Relaxed point defects in AsIn2Sb (I-42d)

Each is one defect in a periodic cell, named by the atoms that it adds and removes. Nearby atoms may have rearranged, and its site needn't be the most stable one. Unless it was free, the lattice is the bulk crystal's, which may come from another functional.

One interstitial Sb atom (As12In24Sb13, charge +1), loosely relaxed in r2SCAN+rVV10:
49
Lattice="3.1534 -9.4601 -6.2843 3.1534 9.4601 -6.2843 9.4601 -3.1534 6.2843" pbc="T T T"
Sb 9.502 -0.161 -9.439
As 6.424 -3.338 -9.279
In 4.775 1.687 -7.861
In 7.895 -1.748 -7.782
In 4.773 -4.678 -7.718
As 3.221 -3.135 -6.275
Sb 6.367 0.026 -6.263
As 3.248 3.147 -6.299
Sb 6.424 -6.353 -6.233
As 9.508 -3.098 -6.215
As 13.374 -2.448 -5.861
In 8.104 -4.727 -4.695
In 4.679 -1.577 -4.718
In 8.035 1.643 -4.677
In 4.698 4.667 -4.681
In 4.76 -7.821 -4.551
In 10.788 -1.473 -4.583
In 14.4 -4.995 -4.478
As 3.25 0.029 -3.2
As 3.2 -6.316 -3.106
As 9.506 -6.349 -3.149
Sb 6.352 -3.182 -3.142
Sb 12.618 -3.192 -3.097
As 9.419 0.089 -3.048
Sb 6.471 3.273 -3.035
In 1.624 -1.525 -1.847
In 7.889 -7.84 -1.706
In 4.779 -4.894 -1.563
In 7.894 -1.457 -1.558
In 4.823 1.477 -1.629
In 11.026 -4.923 -1.536
In 11.107 1.432 -1.527
In 8.101 5.076 -1.428
As 6.346 -6.426 -0.102
Sb 3.081 -3.195 -0.131
Sb 9.49 -3.153 -0.002
As 6.324 -0.001 -0.044
Sb 9.529 3.144 0.02
Sb 9.534 -9.387 0.061
Sb 0.124 -0.038 0.064
In 7.746 -4.822 1.419
In 4.8 -1.603 1.358
In 11.268 -1.592 1.508
In 7.749 1.585 1.504
In 11.321 -7.87 1.597
As 6.226 -3.235 2.849
Sb 9.427 -6.378 3.021
Sb 9.592 0.088 3.023
In 7.859 -1.709 4.186

One interstitial Sb atom (As12In24Sb13, charge +3), relaxed in r2SCAN+rVV10:
49
Lattice="3.1534 -9.4601 -6.2843 3.1534 9.4601 -6.2843 9.4601 -3.1534 6.2843" pbc="T T T"
As 6.353 -3.12 -9.44
As 6.263 3.144 -9.394
In 4.803 -4.561 -7.918
In 7.924 -1.686 -7.879
In 4.684 1.678 -7.868
Sb 6.257 -6.363 -6.313
As 9.459 -3.134 -6.293
Sb 6.338 0.024 -6.302
As 9.447 3.134 -6.253
Sb 6.315 6.273 -6.212
In 7.972 -4.715 -4.822
In 4.611 -1.608 -4.824
In 4.544 -7.882 -4.673
In 14.387 -4.737 -4.721
In 10.929 -1.583 -4.742
In 8.037 1.564 -4.672
In 4.541 4.707 -4.695
In 10.706 -7.638 -4.508
Sb 6.142 -3.327 -3.253
Sb 6.33 -9.436 -3.185
Sb 12.633 -3.172 -3.205
Sb 6.274 3.118 -3.17
As 9.525 0.001 -3.105
As 9.42 6.26 -3.11
As 9.294 -6.117 -3.006
As 3.339 -0.169 -2.996
In 7.721 -1.606 -1.833
In 11.263 1.654 -1.809
In 10.967 -11.246 -1.551
In 11.101 -4.823 -1.579
In 7.786 4.85 -1.599
In 7.83 -7.754 -1.538
In 4.656 -4.942 -1.486
In 1.617 -1.452 -1.458
In 4.814 1.445 -1.506
As 12.633 -6.338 -0.083
Sb 9.475 -9.431 -0.022
Sb 9.464 -3.115 0.013
As 12.515 -0.034 0.017
Sb 9.463 3.156 -0.011
As 6.436 -0.005 0.055
Sb 9.471 0.017 0.112
In 11.26 -7.918 1.514
In 7.673 -4.691 1.554
In 4.908 -1.587 1.602
In 11.368 -1.801 1.798
Sb 9.65 -6.125 2.955
Sb 9.425 -0.002 3.148
As 9.463 -3.137 6.271

One interstitial Sb atom (As12In24Sb13, charge -1), loosely relaxed in r2SCAN+rVV10:
49
Lattice="3.1534 -9.4601 -6.2843 3.1534 9.4601 -6.2843 9.4601 -3.1534 6.2843" pbc="T T T"
As 6.366 -3.279 -9.266
In 4.769 1.754 -7.876
In 7.966 -1.744 -7.827
In 4.753 -4.672 -7.713
Sb 6.378 0.021 -6.338
As 3.211 3.226 -6.334
Sb 6.377 -6.364 -6.187
As 3.17 -3.183 -6.231
As 9.47 -3.142 -6.173
Sb 15.092 -2.501 -5.363
In 4.722 -1.604 -4.775
In 11.007 -1.557 -4.691
In 8.057 1.58 -4.701
In 4.612 4.787 -4.735
In 8.05 -4.732 -4.614
In 4.88 -7.945 -4.426
In 14.171 -4.817 -4.186
As 9.158 6.275 -3.391
As 3.348 0.099 -3.304
Sb 6.367 3.23 -3.167
As 9.487 -6.318 -3.086
Sb 6.339 -3.135 -3.068
As 9.55 0.049 -3.148
Sb 6.557 -9.551 -2.987
As 3.305 -6.279 -3.04
Sb 12.377 -3.155 -2.809
In 1.685 -1.443 -2.061
In 7.981 -1.397 -1.579
In 4.808 1.513 -1.597
In 11.12 1.558 -1.6
In 7.866 4.953 -1.51
In 7.985 -7.711 -1.412
In 4.679 -4.738 -1.438
In 10.85 -4.911 -1.306
As 11.976 5.406 -1.176
Sb 9.591 -9.642 -0.181
Sb 2.983 -2.983 -0.114
As 6.394 0.079 -0.052
As 6.27 -6.289 -0.029
Sb 9.572 3.302 0.02
Sb 9.35 -3.111 0.199
In 4.798 -1.487 1.34
In 11.313 -8.171 1.448
In 11.266 -1.504 1.508
In 7.813 1.699 1.519
In 7.645 -4.817 1.67
Sb 9.564 -6.51 2.843
Sb 9.548 0.084 3.06
In 7.86 -1.836 4.152

One interstitial Sb atom (As12In24Sb13, charge -3), relaxed in r2SCAN+rVV10:
49
Lattice="3.1534 -9.4601 -6.2843 3.1534 9.4601 -6.2843 9.4601 -3.1534 6.2843" pbc="T T T"
As 6.402 -3.159 -9.475
Sb 9.428 0.036 -9.35
In 4.757 -4.53 -7.935
In 7.71 -1.638 -7.818
Sb 6.306 -6.267 -6.305
As 9.276 -3.062 -6.282
As 3.259 -3.042 -6.334
Sb 6.226 0.138 -6.297
As 15.681 -3.154 -6.215
As 9.415 3.203 -6.232
Sb 6.269 6.29 -6.219
Sb 12.522 0.072 -6.07
As 4.264 2.02 -5.876
In 14.243 -4.942 -4.808
In 4.607 4.523 -4.789
In 4.623 -7.889 -4.749
In 7.979 -4.715 -4.65
In 7.949 1.609 -4.679
In 10.746 -1.646 -4.624
In 4.678 -1.514 -4.647
As 3.235 -6.235 -3.252
Sb 12.614 -3.263 -3.253
As 9.383 0.068 -3.161
As 9.429 -6.268 -3.06
Sb 6.335 -3.103 -3.033
As 3.154 -0.021 -3.026
Sb 6.398 3.263 -3.021
In 11.679 0.95 -2.265
In 13.661 -0.927 -2.166
In 4.777 1.49 -1.57
In 7.868 -7.711 -1.479
In 4.702 -4.839 -1.543
In 11.035 -4.792 -1.535
In 1.555 -1.393 -1.456
In 7.895 -1.291 -1.485
In 10.943 -11.046 -1.403
In 7.82 5.076 -1.43
Sb 9.352 3.124 -0.222
Sb 9.443 -3.071 0.019
As 6.278 0.072 0.09
Sb 11.417 1.058 0.469
In 11.282 -7.709 1.525
In 7.665 -4.598 1.579
In 11.254 -1.586 1.578
In 4.829 -1.529 1.622
In 7.779 1.696 1.627
Sb 9.509 -6.098 3.039
As 6.278 -3.045 3.216
Sb 9.401 -0.033 3.235

One interstitial Sb atom (As12In24Sb13, charge +2, atomic moments summing to 0.5 μB), relaxed in r2SCAN+rVV10:
49
Lattice="3.1534 -9.4601 -6.2843 3.1534 9.4601 -6.2843 9.4601 -3.1534 6.2843" pbc="T T T"
Sb 9.473 -0.124 -9.433
As 6.481 -3.324 -9.256
In 4.84 1.753 -7.89
In 4.797 -4.656 -7.731
In 7.918 -1.716 -7.747
As 3.205 -3.14 -6.31
Sb 6.332 0.029 -6.263
As 3.266 3.142 -6.314
Sb 3.19 9.403 -6.285
Sb 6.389 -6.377 -6.24
As 9.501 -3.136 -6.213
As 13.159 -2.684 -5.821
In 8.063 -4.752 -4.697
In 4.633 -1.576 -4.718
In 8.01 1.659 -4.7
In 4.698 4.664 -4.696
In 4.69 -7.843 -4.592
In 10.7 -1.436 -4.593
In 14.421 -5.069 -4.471
As 9.469 -6.386 -3.157
Sb 6.354 -3.156 -3.167
As 3.223 0.013 -3.168
As 3.235 -6.257 -3.134
Sb 12.64 -3.13 -3.121
As 9.402 0.14 -3.036
Sb 6.43 3.24 -3.041
In 1.677 -1.612 -1.802
In 7.825 -7.806 -1.66
In 11.007 -4.964 -1.59
In 4.818 -4.86 -1.56
In 7.895 -1.449 -1.573
In 4.801 1.448 -1.601
In 11.128 1.443 -1.521
In 8.048 5.029 -1.496
Sb 9.532 -3.141 -0.053
Sb 9.531 -9.501 -0.028
As 6.357 -6.357 -0.039
Sb 3.165 -3.192 -0.046
As 6.322 -0.023 -0.038
Sb 9.503 3.144 0.008
In 11.283 -7.915 1.528
In 7.798 -4.755 1.466
In 4.868 -1.591 1.474
In 11.3 -1.611 1.492
In 7.725 1.578 1.489
Sb 9.67 0.159 2.945
Sb 9.454 -6.401 3.01
As 6.359 -3.151 2.988
In 8.02 -1.569 4.27

One interstitial Sb atom (As12In24Sb13, charge -2, atomic moments summing to 0.5 μB), relaxed in r2SCAN+rVV10:
49
Lattice="3.1534 -9.4601 -6.2843 3.1534 9.4601 -6.2843 9.4601 -3.1534 6.2843" pbc="T T T"
As 6.418 -3.162 -9.415
Sb 9.415 0.012 -9.346
In 4.768 -4.552 -7.898
In 7.778 -1.681 -7.74
Sb 6.146 0.169 -6.458
Sb 6.281 -6.297 -6.258
As 9.363 -3.156 -6.284
As 3.245 -3.055 -6.345
Sb 6.314 6.304 -6.253
As 15.692 -3.167 -6.225
Sb 12.515 0.058 -6.105
As 4.224 2.152 -5.711
In 7.888 1.592 -4.793
In 4.569 -7.904 -4.699
In 14.297 -4.896 -4.747
In 8.009 -4.754 -4.655
In 10.773 -1.668 -4.653
In 4.676 -1.477 -4.719
In 4.75 4.627 -4.672
As 9.329 0.029 -3.265
As 3.154 -6.239 -3.21
Sb 12.623 -3.208 -3.208
As 9.454 -6.303 -3.075
Sb 6.34 -3.091 -3.119
As 3.149 -0.051 -3.037
Sb 6.443 3.187 -2.972
In 11.433 1.137 -2.183
In 13.58 -0.856 -1.997
In 4.719 -4.823 -1.605
In 11.034 -4.81 -1.555
In 7.857 -7.718 -1.502
In 1.544 -1.424 -1.471
In 7.872 -1.307 -1.532
In 4.729 1.467 -1.546
In 7.898 5.037 -1.488
In 10.946 -11.079 -1.405
Sb 9.407 3.133 -0.161
As 6.257 -6.246 0.011
Sb 9.46 -3.053 -0.024
As 6.282 0.056 0.067
Sb 11.51 1.126 0.553
In 11.282 -7.75 1.488
In 7.675 -4.591 1.525
In 11.211 -1.595 1.628
In 4.831 -1.514 1.615
In 7.782 1.642 1.61
Sb 9.525 -6.111 2.972
As 6.302 -3.045 3.179
Sb 9.405 -0.036 3.254

One interstitial In atom (As12In25Sb12, charge +1), relaxed in r2SCAN+rVV10:
49
Lattice="3.1534 -9.4601 -6.2843 3.1534 9.4601 -6.2843 9.4601 -3.1534 6.2843" pbc="T T T"
As 6.332 -3.148 -9.455
As 6.286 3.141 -9.421
In 4.79 -4.58 -7.889
In 7.886 -1.716 -7.87
In 4.716 1.705 -7.853
As 3.165 -9.458 -6.272
Sb 6.294 -6.348 -6.309
As 9.459 -3.14 -6.302
Sb 6.312 -0.003 -6.298
As 9.424 3.142 -6.26
Sb 6.318 6.281 -6.225
In 8.004 -4.727 -4.793
In 4.573 -1.599 -4.789
In 4.585 -7.883 -4.687
In 14.341 -4.718 -4.702
In 10.892 -1.572 -4.727
In 8.016 1.553 -4.694
In 4.579 4.685 -4.699
In 10.769 -7.73 -4.556
Sb 6.182 -3.281 -3.26
Sb 12.608 -3.15 -3.159
Sb 6.317 -9.457 -3.146
As 9.331 -6.19 -3.05
As 9.493 0.008 -3.134
Sb 6.31 3.135 -3.133
As 9.46 6.306 -3.133
As 3.282 -0.114 -3.037
In 7.752 -1.58 -1.767
In 11.226 1.61 -1.736
In 11.058 -4.854 -1.57
In 7.862 4.888 -1.588
In 11.017 -11.211 -1.532
In 7.835 -7.747 -1.528
In 4.679 -4.908 -1.532
In 1.612 -1.448 -1.487
In 4.791 1.431 -1.519
As 12.631 -6.332 -0.075
Sb 9.459 -9.456 -0.004
Sb 9.452 -3.157 -0.019
As 6.363 -0.015 0.014
As 12.594 -0.028 0.003
Sb 9.47 3.191 -0.016
In 9.475 0.018 0.069
In 11.243 -7.911 1.513
In 7.697 -4.703 1.543
In 4.896 -1.562 1.585
In 11.29 -1.733 1.744
Sb 9.609 -6.17 2.991
Sb 9.444 -0.004 3.2

In in place of one As atom (As11In25Sb12, charge -2), relaxed in r2SCAN+rVV10:
48
Lattice="3.1534 -9.4601 -6.2843 3.1534 9.4601 -6.2843 9.4601 -3.1534 6.2843" pbc="T T T"
As 6.299 -3.247 -9.353
In 7.936 -1.742 -7.908
In 4.707 1.733 -7.876
In 4.741 -4.686 -7.795
Sb 6.355 0.002 -6.36
As 3.168 -3.175 -6.284
As 9.511 -3.123 -6.289
Sb 6.263 6.275 -6.34
Sb 6.343 -6.34 -6.188
As 9.462 3.152 -6.247
In 4.662 -1.581 -4.786
In 14.394 -4.789 -4.67
In 8.086 -4.709 -4.733
In 10.952 -1.554 -4.709
In 8.012 1.561 -4.702
In 4.575 4.716 -4.715
In 4.521 -7.872 -4.643
Sb 6.326 -3.171 -3.156
As 3.227 -0.021 -3.244
Sb 6.338 -9.412 -3.129
As 9.468 -6.3 -3.13
As 3.169 -6.244 -3.07
Sb 12.607 -3.2 -3.129
As 9.47 -0.006 -3.138
Sb 6.304 3.151 -3.133
In 10.951 -11.203 -1.617
In 1.625 -1.399 -1.643
In 7.88 -1.439 -1.573
In 4.691 1.435 -1.582
In 11.023 1.468 -1.559
In 7.912 4.894 -1.592
In 7.882 -7.707 -1.538
In 4.759 -4.858 -1.511
In 11.027 -4.864 -1.529
Sb 9.459 -9.419 -0.035
Sb 9.426 -3.162 0.034
As 6.269 -0.018 -0.03
As 12.584 -0.012 -0.001
Sb 9.429 3.163 0.022
In 4.765 -1.572 1.502
In 7.702 1.579 1.528
In 11.182 -7.909 1.573
In 7.717 -4.739 1.63
In 11.152 -1.569 1.597
As 6.217 -3.111 3.049
Sb 9.483 -6.326 3.123
Sb 9.407 0.023 3.124
In 9.452 -3.153 6.238

In in place of one As atom (As11In25Sb12, charge -1, atomic moments summing to 0.6 μB), relaxed in r2SCAN+rVV10:
48
Lattice="3.1534 -9.4601 -6.2843 3.1534 9.4601 -6.2843 9.4601 -3.1534 6.2843" pbc="T T T"
In 6.301 -0.003 -12.557
As 6.291 -3.239 -9.353
In 7.921 -1.751 -7.892
In 4.72 1.727 -7.871
In 4.75 -4.67 -7.777
As 3.167 -3.172 -6.273
As 9.502 -3.129 -6.276
Sb 6.348 -0.001 -6.345
As 9.448 3.141 -6.269
Sb 6.209 6.339 -6.331
Sb 6.362 -6.329 -6.19
In 4.661 -1.589 -4.775
In 8.086 -4.709 -4.71
In 10.947 -1.57 -4.696
In 8.011 1.562 -4.703
In 4.565 4.723 -4.712
In 4.567 -7.85 -4.631
In 14.347 -4.794 -4.646
As 3.231 0.007 -3.246
Sb 12.592 3.109 -3.193
Sb 6.341 -9.431 -3.105
As 9.466 -6.31 -3.111
As 3.178 -6.245 -3.062
Sb 6.325 -3.163 -3.142
Sb 12.596 -3.196 -3.102
As 9.477 0.003 -3.145
Sb 6.309 3.163 -3.143
In 1.579 -1.391 -1.759
In 10.994 -11.207 -1.736
In 7.894 -1.433 -1.582
In 4.708 1.449 -1.58
In 7.896 4.882 -1.567
In 7.904 -7.742 -1.529
In 11.023 -4.873 -1.516
In 4.738 -4.825 -1.509
In 11.01 1.461 -1.542
Sb 9.518 -9.488 -0.017
Sb 9.426 -3.158 0.031
As 6.28 -0.019 -0.034
As 12.601 -0.003 -0.016
Sb 9.416 3.149 0.039
In 4.775 -1.551 1.502
In 7.68 1.576 1.541
In 11.208 -7.913 1.579
In 7.701 -4.743 1.588
In 11.17 -1.564 1.562
As 6.203 -3.143 3.046
Sb 9.451 0.042 3.103

In in place of one Sb atom (As12In25Sb11, charge -1, atomic moments summing to 0.6 μB), relaxed in r2SCAN+rVV10:
48
Lattice="3.1534 -9.4601 -6.2843 3.1534 9.4601 -6.2843 9.4601 -3.1534 6.2843" pbc="T T T"
As 6.313 -3.189 -9.458
In 4.72 -4.573 -7.857
In 7.808 -1.677 -7.874
In 4.792 1.685 -7.875
Sb 6.305 -6.306 -6.294
As 9.426 -3.139 -6.303
In 6.312 -0.014 -6.254
Sb 12.578 -0.006 -6.285
As 3.2 3.115 -6.277
Sb 6.306 6.299 -6.275
As 15.732 -3.148 -6.247
In 4.582 -1.495 -4.765
In 8.026 1.506 -4.781
In 4.596 -7.878 -4.699
In 8.011 -4.716 -4.716
In 14.306 -4.746 -4.686
In 10.852 -1.583 -4.709
In 4.618 4.689 -4.694
Sb 6.326 -9.481 -3.159
As 3.156 -6.279 -3.156
As 9.459 -6.305 -3.16
Sb 6.278 -3.144 -3.162
Sb 12.598 -3.142 -3.139
As 3.118 -0.028 -3.098
As 9.492 0.022 -3.114
Sb 6.362 3.13 -3.145
Sb 12.624 3.15 -3.12
As 9.459 6.306 -3.138
In 11.025 -11.176 -1.559
In 7.868 -7.722 -1.585
In 4.754 -4.872 -1.561
In 11.035 -4.883 -1.57
In 7.901 -1.448 -1.605
In 4.729 1.441 -1.59
In 7.867 4.879 -1.569
In 1.547 -1.423 -1.518
In 11.072 1.411 -1.541
As 6.337 -6.291 0.021
As 12.597 -6.316 0.01
Sb 9.475 -3.147 0.004
As 6.323 -0.009 -0.033
Sb 9.461 3.149 -0.004
In 11.157 -7.883 1.546
In 4.896 -1.573 1.548
In 7.763 -4.72 1.581
In 11.204 -1.585 1.589
In 7.735 1.565 1.559
Sb 9.458 -0.005 3.14

One interstitial In atom (As32In65Sb32, charge +3), relaxed in r2SCAN+rVV10:
129
Lattice="0 -12.6135 -12.5685 -12.6135 0 -12.5685 12.6135 0 -12.5685" pbc="T T T"
In -1.59 -10.874 -33.008
Sb -0.047 -12.6 -31.41
As 3.136 -9.462 -31.423
In 1.711 -11.039 -29.853
In -1.732 -7.892 -29.896
In -4.594 -11.034 -29.844
As -3.171 -12.595 -28.26
As 3.134 -12.61 -28.275
Sb -0.042 -9.466 -28.291
Sb 6.294 -9.45 -28.278
In -1.584 -4.902 -26.879
In 1.655 -7.811 -26.805
In -7.888 -11.181 -26.701
In -1.581 -11.196 -26.689
In 4.698 -11.158 -26.722
In -4.77 -7.74 -26.724
Sb -3.209 -9.479 -25.164
As -6.317 -12.611 -25.133
As 6.264 -12.578 -25.105
Sb 3.14 -9.456 -25.098
As -0.01 -6.342 -25.128
In -4.881 -11.062 -23.556
In 1.422 -11.072 -23.561
In -11.197 -11.002 -23.567
In 7.733 -10.994 -23.577
In -7.782 -7.89 -23.56
In 4.903 -7.885 -23.57
In -5.014 -4.726 -23.563
In -1.559 -4.725 -23.563
In 1.64 -4.726 -23.556
In -1.464 -1.42 -23.579
In -1.461 -8.05 -23.538
Sb 3.146 -12.61 -21.973
Sb 9.396 -12.59 -21.969
As -6.34 -9.483 -22.012
As 6.301 -9.457 -21.984
As 12.598 -9.449 -21.995
Sb 9.447 -6.304 -22
As 6.307 -3.156 -21.995
As 0.001 -3.114 -21.995
As 0.018 -9.505 -21.95
Sb 3.198 -6.354 -21.937
Sb -3.225 -6.323 -21.913
In -7.921 -10.911 -20.423
In -1.588 -10.942 -20.415
In 4.723 -10.886 -20.421
In 1.58 -8.052 -20.399
In -11.05 -8.027 -20.423
In 7.884 -8.021 -20.43
In -7.93 -4.584 -20.438
In 4.754 -4.575 -20.413
In -4.771 -1.705 -20.399
In -4.883 -8.184 -20.273
In -1.579 -4.553 -20.252
In 1.658 -1.64 -20.322
As 9.439 -9.472 -18.863
Sb 6.296 -6.32 -18.853
Sb 6.291 -0.002 -18.861
Sb 6.284 -12.596 -18.834
As -3.127 -9.477 -18.833
As 3.157 -9.465 -18.834
Sb -6.322 -6.262 -18.847
Sb 0.023 -6.331 -18.821
As 3.166 -3.179 -18.825
As -3.202 -3.105 -18.806
In -4.616 -11.034 -17.287
In 1.717 -11.039 -17.277
In -8.033 -7.893 -17.3
In -1.733 -7.871 -17.251
In 4.577 -7.875 -17.272
In -10.906 -4.741 -17.313
In 8.021 -4.729 -17.321
In -8.043 -1.573 -17.282
In 4.579 -1.56 -17.271
In -4.591 -4.727 -17.244
In 1.711 -4.724 -17.245
In -1.737 -1.56 -17.237
As 9.413 -6.348 -15.759
As -3.135 -12.588 -15.73
As 3.152 -12.607 -15.708
Sb 6.286 -9.468 -15.715
Sb 0.01 -9.447 -15.719
As -9.445 -6.282 -15.734
As -3.16 -6.301 -15.694
As 3.149 -6.305 -15.701
Sb -0.02 -3.154 -15.699
Sb 6.298 -3.183 -15.717
Sb -6.315 -3.133 -15.712
In 7.728 -1.26 -14.275
In -1.584 -11.133 -14.151
In -7.851 -4.881 -14.154
In -11.046 -1.411 -14.154
In -4.743 -7.733 -14.14
In 1.566 -7.726 -14.133
In -1.585 -4.872 -14.12
In 4.696 -4.865 -14.122
In -4.741 -1.426 -14.131
In 1.556 -1.43 -14.143
Sb 9.374 -3.136 -12.662
As 0.004 -12.574 -12.602
Sb 3.139 -9.462 -12.581
Sb -3.158 -9.439 -12.572
As -6.305 -6.3 -12.564
As -0.008 -6.304 -12.563
As 6.266 -6.331 -12.577
Sb -9.42 -3.115 -12.628
Sb -3.168 -3.148 -12.574
Sb 3.125 -3.145 -12.568
As -0.013 -0.01 -12.56
In -1.441 -7.869 -10.995
In -4.872 -4.722 -11
In 1.413 -4.725 -10.998
In -7.72 -1.581 -10.993
In -1.443 -1.597 -11.001
In 4.829 -1.576 -10.999
Sb -9.475 -0.001 -9.466
Sb 3.126 -6.308 -9.431
As -0.007 -3.153 -9.425
As 6.267 -3.121 -9.404
Sb -3.159 -0.017 -9.432
In -1.591 -4.585 -7.875
In -4.74 -1.72 -7.858
In 1.566 -1.73 -7.858
Sb -0.019 -6.302 -6.302
As -3.161 -3.155 -6.299
As 3.142 -3.148 -6.28
Sb 0.007 -0.012 -6.271
In -1.739 -1.582 -4.741
Sb 0.017 -3.128 -3.174

Sb in place of one In atom (As32In63Sb33, charge +2), relaxed in r2SCAN+rVV10:
128
Lattice="0 -12.6135 -12.5685 -12.6135 0 -12.5685 12.6135 0 -12.5685" pbc="T T T"
In -1.608 -10.948 -32.972
Sb 0.001 -12.606 -31.395
As 3.148 -9.456 -31.395
In -4.592 -11.051 -29.849
In 1.718 -11.033 -29.818
In -1.723 -7.884 -29.847
Sb -0.009 -9.453 -28.271
Sb 6.298 -9.47 -28.286
As 3.148 -6.307 -28.276
In -7.842 -11.263 -26.742
In -1.573 -11.187 -26.706
In 4.726 -11.177 -26.703
In -4.728 -7.739 -26.707
In 1.574 -7.739 -26.706
In -1.573 -4.884 -26.704
Sb 9.422 -9.466 -25.153
As -0.002 -12.612 -25.134
Sb -3.146 -9.456 -25.147
Sb 3.143 -9.463 -25.141
As -0.001 -6.311 -25.133
As 6.304 -6.313 -25.136
Sb 3.152 -3.184 -25.137
As 0.002 -0.014 -25.141
Sb -11.156 -11.037 -23.566
In -4.843 -11.032 -23.567
In 1.43 -11.036 -23.568
In 7.709 -11.038 -23.571
In -1.428 -7.891 -23.566
In 4.868 -7.895 -23.579
In 1.435 -4.756 -23.558
In -4.87 -4.722 -23.572
In -7.717 -7.852 -23.518
In -1.458 -1.605 -23.509
As -6.283 -9.455 -22.002
As 0.001 -9.464 -21.998
As 6.296 -9.462 -21.998
Sb -3.152 -6.307 -22.01
Sb 3.159 -6.322 -21.995
Sb 9.461 -6.321 -21.983
As 0.001 -3.179 -21.99
As 6.303 -3.155 -21.982
Sb 3.195 -0.023 -21.96
In -1.577 -10.885 -20.429
In 4.718 -10.901 -20.439
In -7.857 -10.817 -20.398
In -10.981 -8.001 -20.406
In -4.716 -8.01 -20.42
In 1.575 -8.037 -20.431
In 7.869 -8.039 -20.425
In -7.88 -4.576 -20.424
In -1.593 -4.603 -20.416
In 4.718 -4.598 -20.426
In -4.74 -1.735 -20.415
In 1.518 -1.747 -20.39
Sb 6.303 -12.608 -18.865
As -3.158 -9.463 -18.857
As 3.154 -9.466 -18.863
As 9.456 -9.457 -18.852
Sb -6.312 -6.304 -18.864
Sb 0.005 -6.314 -18.863
Sb 6.299 -6.313 -18.852
Sb 12.598 -6.31 -18.865
As -3.155 -3.157 -18.852
As 3.158 -3.15 -18.854
Sb 6.292 -0.01 -18.871
As 9.457 -3.157 -18.849
In 1.724 -11.051 -17.316
In -4.592 -11.035 -17.291
In -8.017 -7.865 -17.273
In -1.736 -7.87 -17.301
In 4.573 -7.89 -17.291
In -10.888 -4.737 -17.287
In -4.589 -4.738 -17.292
In 1.714 -4.739 -17.285
In 8.023 -4.737 -17.286
In -8.009 -1.594 -17.305
In -1.733 -1.586 -17.276
In 4.577 -1.568 -17.276
Sb 0.001 -9.467 -15.756
Sb 6.29 -9.451 -15.701
As -3.157 -6.307 -15.717
As 3.156 -6.319 -15.702
As 9.458 -6.304 -15.711
Sb -6.304 -3.162 -15.72
Sb 0.005 -3.15 -15.718
Sb 6.307 -3.152 -15.72
Sb 12.6 -3.149 -15.709
As -3.152 -0.001 -15.708
As 3.152 0.001 -15.701
As 9.462 -0.005 -15.71
In -1.595 -11.126 -14.173
In -4.752 -7.73 -14.165
In 1.503 -7.715 -14.178
In -7.869 -4.886 -14.154
In -1.588 -4.859 -14.161
In -10.977 -1.464 -14.172
In -4.716 -1.455 -14.156
In 4.728 -4.865 -14.145
In 1.565 -1.426 -14.14
In 7.87 -1.427 -14.143
Sb 3.186 -9.45 -12.624
As -0.01 -6.282 -12.574
As 6.299 -6.307 -12.577
Sb -3.148 -3.157 -12.562
Sb 3.151 -3.147 -12.583
Sb 9.469 -3.14 -12.586
As -6.272 -0.009 -12.564
As 6.295 -0.006 -12.569
In -1.474 -7.865 -11.071
In -7.705 -1.62 -11.06
In -4.875 -4.734 -11.007
In 1.424 -4.698 -11.011
In -1.429 -1.575 -11.002
In 4.868 -1.584 -10.999
As -0.011 -9.445 -9.434
Sb 3.142 -6.279 -9.441
As 6.306 -3.154 -9.432
As -0.004 -3.147 -9.426
Sb -3.144 -0.001 -9.425
Sb 3.148 -0.005 -9.439
Sb 9.43 -0.001 -9.432
In -1.582 -4.576 -7.865
In -4.718 -1.717 -7.86
In 1.583 -1.721 -7.864
As 3.147 -3.157 -6.289
Sb -0.005 -0.006 -6.301
In -1.72 -1.569 -4.725
As 3.161 -0.011 -3.174
